Relaxed structures from a DFT study of Si vacancy in Ti5Si3 (P63/mcm)

They can include metastable forms and reference structures, such as a clean host or a free molecule. Learned potentials proposed many of the starting structures, and made any amorphous part.

A periodic cell (Si53Ti90), relaxed in r2SCAN:
143
Lattice="0 -12.8936 0 11.1662 -6.4468 0 0 0 15.3351" pbc="T T T"
Ti 7.451 -17.188 0.004
Ti 3.715 -10.741 0.003
Ti 0.005 -8.596 0.006
Ti 7.451 -8.6 0.004
Ti 0.005 -4.298 0.005
Ti 3.715 -2.153 0.003
Ti 1.863 -6.447 1.198
Si 9.719 -16.801 1.303
Si 5.978 -15.423 1.279
Ti 8.358 -14.506 1.272
Si 2.914 -12.894 1.281
Ti 5.584 -12.894 1.28
Si 10.341 -12.894 1.26
Ti 0.939 -11.268 1.282
Ti 8.358 -11.282 1.272
Si 5.979 -10.365 1.279
Si 2.266 -8.954 1.298
Si 9.719 -8.987 1.302
Ti 4.657 -8.05 1.275
Si 6.651 -6.447 1.279
Ti 9.323 -6.447 1.284
Ti 4.657 -4.845 1.275
Si 2.266 -3.941 1.297
Ti 0.939 -1.626 1.282
Ti 7.446 -17.187 2.558
Ti 3.715 -10.74 2.557
Ti 7.446 -8.601 2.558
Ti 0.017 -8.517 2.559
Ti 0.017 -4.377 2.558
Ti 3.714 -2.155 2.556
Ti 10.24 -17.723 3.833
Si 8.918 -15.413 3.833
Ti 6.517 -14.506 3.833
Ti 1.841 -12.894 3.833
Si 4.523 -12.894 3.833
Ti 9.257 -12.894 3.833
Ti 6.517 -11.282 3.833
Si 8.919 -10.374 3.834
Si 1.452 -10.328 3.833
Si 5.171 -8.969 3.833
Ti 10.24 -8.065 3.833
Ti 2.786 -8.015 3.833
Ti 5.597 -6.447 3.833
Si 8.256 -6.447 3.833
Ti 2.785 -4.879 3.833
Si 5.171 -3.925 3.833
Si 1.452 -2.566 3.833
Ti 7.446 -17.187 5.108
Ti 3.715 -10.74 5.11
Ti 7.446 -8.601 5.107
Ti 0.018 -8.516 5.107
Ti 0.019 -4.38 5.106
Ti 3.715 -2.154 5.11
Si 9.719 -16.8 6.363
Si 5.979 -15.423 6.387
Ti 8.359 -14.506 6.394
Si 2.914 -12.894 6.385
Ti 5.584 -12.894 6.386
Si 10.341 -12.894 6.407
Ti 0.939 -11.268 6.385
Ti 8.359 -11.282 6.394
Si 5.979 -10.365 6.387
Si 2.266 -8.954 6.368
Si 9.72 -8.988 6.362
Ti 4.657 -8.05 6.391
Si 6.652 -6.447 6.386
Ti 9.324 -6.447 6.382
Ti 4.658 -4.844 6.391
Si 2.267 -3.941 6.368
Ti 0.94 -1.627 6.385
Ti 1.864 -6.447 6.469
Ti 7.451 -17.188 7.662
Ti 3.716 -10.742 7.663
Ti 0.005 -8.596 7.661
Ti 7.452 -8.6 7.662
Ti 0.005 -4.298 7.66
Ti 3.716 -2.153 7.663
Ti 10.236 -17.726 8.935
Si 8.903 -15.417 8.946
Ti 6.513 -14.505 8.942
Ti 1.857 -12.894 8.944
Si 4.525 -12.894 8.94
Ti 9.309 -12.894 8.945
Ti 6.513 -11.283 8.942
Si 1.458 -10.369 8.946
Si 8.903 -10.371 8.946
Si 5.182 -8.974 8.941
Ti 2.791 -8.061 8.94
Ti 10.236 -8.062 8.934
Ti 5.583 -6.447 8.939
Si 8.252 -6.447 8.936
Ti 2.791 -4.833 8.94
Si 5.182 -3.92 8.941
Si 1.458 -2.526 8.946
Si 0.802 -6.447 8.97
Ti 11.165 -15.048 10.223
Ti 3.722 -10.746 10.222
Ti 11.165 -10.74 10.223
Ti 7.445 -8.595 10.22
Ti 7.446 -4.299 10.22
Ti 3.722 -2.148 10.222
Si 9.707 -16.816 11.501
Si 5.986 -15.421 11.5
Ti 8.375 -14.505 11.501
Si 2.915 -12.894 11.501
Ti 5.581 -12.894 11.501
Si 10.362 -12.894 11.501
Ti 0.929 -11.283 11.501
Ti 8.374 -11.283 11.501
Si 5.986 -10.367 11.501
Si 2.263 -8.975 11.5
Si 9.707 -8.971 11.5
Ti 4.652 -8.06 11.5
Ti 1.864 -6.447 11.501
Si 6.638 -6.447 11.5
Ti 9.304 -6.447 11.501
Ti 4.652 -4.834 11.5
Si 2.262 -3.919 11.501
Ti 0.929 -1.612 11.501
Ti 11.165 -15.048 12.778
Ti 3.721 -10.746 12.779
Ti 11.164 -10.74 12.779
Ti 7.446 -8.595 12.781
Ti 7.445 -4.299 12.781
Ti 3.722 -2.148 12.779
Si 0.802 -6.447 14.031
Ti 10.235 -17.726 14.066
Si 8.902 -15.417 14.055
Ti 6.513 -14.505 14.06
Ti 1.857 -12.894 14.057
Si 4.525 -12.894 14.062
Ti 9.309 -12.894 14.057
Ti 6.513 -11.283 14.06
Si 1.458 -10.369 14.055
Si 8.902 -10.371 14.055
Si 5.182 -8.974 14.059
Ti 2.79 -8.061 14.061
Ti 10.235 -8.062 14.066
Ti 5.583 -6.447 14.061
Si 8.251 -6.447 14.065
Ti 2.79 -4.833 14.061
Si 5.182 -3.921 14.06
Si 1.458 -2.526 14.055

A periodic cell (Si53Ti90), relaxed in r2SCAN:
143
Lattice="0 -12.8936 0 11.1662 -6.4468 0 0 0 15.3351" pbc="T T T"
Si 10.346 -12.907 1.249
Si 5.981 -10.387 1.249
Si 2.269 -8.963 1.207
Ti 4.644 -8.057 1.153
Ti 1.865 -6.454 1.153
Si 6.631 -6.462 1.24
Ti 4.645 -4.847 1.244
Si 2.254 -3.935 1.24
Si 9.714 -16.817 1.294
Si 5.977 -15.434 1.276
Ti 8.358 -14.515 1.254
Si 2.912 -12.889 1.294
Ti 5.583 -12.912 1.255
Ti 0.935 -11.274 1.275
Ti 8.361 -11.304 1.254
Si 9.696 -8.992 1.319
Ti 9.308 -6.458 1.276
Ti 0.919 -1.614 1.277
Ti 3.744 -10.692 2.534
Ti 7.377 -8.625 2.547
Ti 0.035 -8.55 2.534
Ti 0.008 -4.37 2.546
Ti 7.442 -4.318 2.543
Ti 3.706 -2.161 2.543
Ti 2.741 -8.145 3.641
Ti 5.64 -6.465 3.715
Ti 2.747 -4.795 3.716
Ti 10.236 -17.753 3.826
Si 8.915 -15.422 3.804
Ti 6.519 -14.495 3.808
Ti 1.84 -12.905 3.827
Si 4.519 -12.884 3.804
Ti 9.259 -12.894 3.816
Ti 6.535 -11.32 3.816
Si 1.454 -10.375 3.848
Si 8.897 -10.377 3.802
Ti 10.228 -8.071 3.838
Si 8.243 -6.479 3.845
Si 5.178 -3.924 3.824
Si 1.434 -2.548 3.844
Ti 11.164 -15.005 5.096
Ti 11.142 -10.796 5.103
Ti 3.756 -10.729 5.096
Ti 7.414 -8.643 5.103
Si 3.672 -6.536 5.14
Ti 7.448 -4.299 5.097
Ti 3.719 -2.146 5.097
Si 2.278 -8.948 6.309
Si 6.641 -6.461 6.346
Si 2.251 -3.927 6.347
Si 9.713 -16.814 6.375
Si 5.993 -15.408 6.363
Ti 8.356 -14.512 6.378
Si 2.915 -12.889 6.375
Ti 5.587 -12.913 6.378
Si 10.319 -12.905 6.362
Ti 0.931 -11.281 6.39
Ti 8.363 -11.302 6.386
Si 5.998 -10.41 6.361
Si 9.701 -8.985 6.375
Ti 9.318 -6.453 6.387
Ti 0.919 -1.604 6.387
Ti 4.699 -4.756 6.476
Ti 4.716 -8.148 6.606
Ti 1.754 -6.437 6.607
Ti 3.714 -10.732 7.653
Ti 0.016 -8.597 7.653
Ti 7.433 -8.603 7.66
Ti 0 -4.311 7.659
Ti 7.439 -4.307 7.656
Ti 3.717 -2.158 7.656
Ti 10.231 -17.733 8.934
Si 8.9 -15.425 8.925
Ti 6.516 -14.501 8.934
Ti 1.86 -12.9 8.934
Si 4.525 -12.898 8.925
Ti 9.3 -12.902 8.927
Ti 6.51 -11.291 8.927
Si 1.453 -10.378 8.937
Si 8.896 -10.38 8.932
Ti 10.228 -8.072 8.933
Si 8.249 -6.454 8.931
Si 1.453 -2.53 8.931
Si 5.182 -8.988 9.033
Ti 2.786 -8.068 8.962
Si 0.792 -6.453 9.033
Ti 5.583 -6.454 8.963
Ti 2.785 -4.839 8.963
Si 5.18 -3.922 8.977
Ti 11.154 -15.069 10.22
Ti 3.705 -10.769 10.22
Ti 11.155 -10.732 10.223
Ti 7.461 -8.6 10.223
Ti 7.451 -4.306 10.218
Ti 3.712 -2.148 10.218
Si 9.703 -16.829 11.501
Si 5.98 -15.429 11.488
Ti 8.37 -14.513 11.485
Si 2.907 -12.905 11.501
Ti 5.579 -12.901 11.485
Si 10.36 -12.901 11.485
Ti 0.922 -11.297 11.491
Ti 8.369 -11.291 11.488
Si 5.98 -10.372 11.484
Si 2.254 -8.99 11.498
Si 9.706 -8.976 11.506
Ti 4.643 -8.062 11.506
Ti 1.863 -6.457 11.506
Si 6.64 -6.455 11.503
Ti 9.304 -6.456 11.495
Ti 4.648 -4.844 11.497
Si 2.256 -3.924 11.504
Ti 0.924 -1.617 11.495
Ti 11.157 -15.058 12.767
Ti 3.713 -10.761 12.767
Ti 11.158 -10.746 12.773
Ti 7.447 -8.604 12.773
Ti 7.441 -4.306 12.771
Ti 3.717 -2.156 12.771
Si 8.895 -15.426 14.037
Ti 6.51 -14.511 14.05
Si 4.525 -12.904 14.037
Ti 9.296 -12.903 14.046
Ti 6.51 -11.295 14.046
Si 1.453 -10.376 14.05
Si 8.895 -10.381 14.039
Si 5.182 -8.992 14.015
Ti 2.786 -8.068 14.034
Si 0.788 -6.455 14.015
Ti 5.576 -6.457 14.048
Ti 2.786 -4.847 14.048
Si 5.178 -3.925 14.046
Ti 10.232 -17.738 14.058
Ti 1.855 -12.902 14.058
Ti 10.229 -8.07 14.07
Si 8.245 -6.455 14.056
Si 1.454 -2.534 14.056
Ti 11.153 -15.055 15.318
Ti 3.718 -10.762 15.318
Ti 11.151 -10.749 15.329
Ti 7.447 -8.61 15.329
Ti 7.449 -4.301 15.325
Ti 3.717 -2.146 15.325

A periodic cell (Si53Ti90), relaxed in r2SCAN:
143
Lattice="0 -12.8936 0 11.1662 -6.4468 0 0 0 15.3351" pbc="T T T"
Ti 3.752 -15.041 0.01
Ti 11.156 -15.025 0.002
Ti 3.781 -10.782 0.007
Ti 7.465 -8.59 0.001
Ti 0.023 -4.319 0.008
Ti 7.469 -4.32 0.006
Si 2.276 -9.031 1.094
Ti 4.653 -8.064 1.213
Si 9.73 -16.833 1.287
Si 6.022 -15.425 1.276
Ti 8.401 -14.518 1.27
Si 2.964 -12.886 1.325
Ti 5.641 -12.904 1.284
Ti 0.963 -11.297 1.314
Ti 8.396 -11.297 1.268
Si 6.014 -10.372 1.285
Si 9.715 -8.971 1.287
Ti 1.957 -6.481 1.271
Si 6.63 -6.47 1.315
Ti 9.304 -6.456 1.278
Ti 4.693 -4.815 1.252
Si 2.299 -3.933 1.291
Ti 0.958 -1.613 1.288
Si 10.422 -12.906 1.434
Ti 3.766 -15.052 2.563
Ti 3.759 -10.635 2.563
Ti 0.098 -8.668 2.551
Ti 7.408 -8.621 2.556
Ti 0.01 -4.257 2.554
Ti 7.458 -4.322 2.558
Ti 10.241 -17.773 3.838
Si 8.945 -15.454 3.838
Ti 6.525 -14.523 3.838
Ti 1.898 -12.933 3.838
Si 4.539 -12.854 3.838
Ti 9.108 -12.896 3.838
Ti 6.528 -11.267 3.838
Si 1.47 -10.468 3.838
Si 8.9 -10.342 3.838
Ti 10.263 -8.057 3.838
Si 2.779 -7.929 3.837
Ti 0.658 -6.461 3.838
Ti 5.491 -6.541 3.838
Si 8.216 -6.483 3.838
Ti 2.846 -4.966 3.838
Si 5.2 -3.972 3.838
Si 1.51 -2.554 3.838
Ti 3.766 -15.052 5.112
Ti 3.759 -10.634 5.113
Ti 0.099 -8.668 5.124
Ti 7.408 -8.621 5.12
Ti 0.01 -4.257 5.122
Ti 7.458 -4.322 5.118
Si 10.422 -12.906 6.242
Si 9.731 -16.832 6.388
Si 6.022 -15.425 6.4
Ti 8.401 -14.518 6.406
Si 2.964 -12.886 6.351
Ti 5.641 -12.904 6.392
Ti 0.963 -11.297 6.362
Ti 8.396 -11.297 6.408
Si 6.015 -10.371 6.391
Si 9.715 -8.971 6.389
Ti 1.957 -6.481 6.405
Si 6.63 -6.469 6.36
Ti 9.304 -6.456 6.397
Ti 4.694 -4.815 6.424
Si 2.299 -3.933 6.385
Ti 0.959 -1.613 6.388
Ti 4.653 -8.063 6.464
Si 2.276 -9.031 6.582
Ti 3.752 -15.041 7.666
Ti 11.156 -15.025 7.673
Ti 3.782 -10.781 7.668
Ti 7.465 -8.59 7.675
Ti 0.023 -4.32 7.668
Ti 7.47 -4.32 7.669
Ti 10.276 -17.735 8.949
Ti 1.891 -12.893 8.943
Ti 9.356 -12.905 8.908
Ti 6.54 -11.291 8.941
Si 1.504 -10.351 8.889
Si 8.929 -10.381 8.945
Ti 10.263 -8.069 8.943
Ti 5.613 -6.453 8.947
Si 1.487 -2.532 8.935
Si 8.927 -15.43 8.958
Ti 6.546 -14.509 8.95
Si 4.56 -12.906 8.962
Si 5.213 -8.985 8.971
Ti 2.837 -8.053 9.001
Si 0.845 -6.452 8.958
Si 8.282 -6.454 8.963
Ti 2.826 -4.839 8.954
Si 5.21 -3.925 8.956
Ti 7.473 -17.197 10.23
Ti 3.748 -15.051 10.227
Ti 3.742 -10.754 10.23
Ti 0.036 -8.61 10.227
Ti 7.48 -8.609 10.23
Ti 0.029 -4.303 10.222
Si 9.74 -16.821 11.505
Si 6.013 -15.427 11.506
Ti 8.403 -14.511 11.505
Si 2.943 -12.902 11.505
Ti 5.61 -12.904 11.505
Si 10.394 -12.902 11.505
Ti 0.961 -11.289 11.505
Ti 8.406 -11.293 11.505
Si 6.015 -10.38 11.505
Si 2.297 -8.978 11.506
Si 9.741 -8.982 11.505
Ti 4.687 -8.066 11.505
Ti 1.892 -6.455 11.505
Si 6.675 -6.457 11.506
Ti 9.34 -6.455 11.505
Ti 4.683 -4.847 11.505
Si 2.293 -3.93 11.505
Ti 0.961 -1.62 11.505
Ti 7.473 -17.197 12.781
Ti 3.748 -15.051 12.784
Ti 3.742 -10.755 12.781
Ti 0.036 -8.61 12.784
Ti 7.479 -8.61 12.781
Ti 0.029 -4.303 12.789
Si 4.56 -12.906 14.049
Si 5.213 -8.985 14.04
Ti 2.837 -8.053 14.01
Si 8.282 -6.454 14.048
Ti 10.276 -17.735 14.061
Si 8.927 -15.43 14.053
Ti 6.546 -14.51 14.061
Ti 1.891 -12.893 14.068
Ti 9.356 -12.905 14.103
Ti 6.54 -11.292 14.07
Si 1.504 -10.351 14.121
Si 8.929 -10.381 14.066
Ti 10.263 -8.069 14.068
Si 0.845 -6.452 14.053
Ti 5.613 -6.454 14.064
Ti 2.826 -4.839 14.057
Si 5.21 -3.925 14.055
Si 1.487 -2.532 14.076
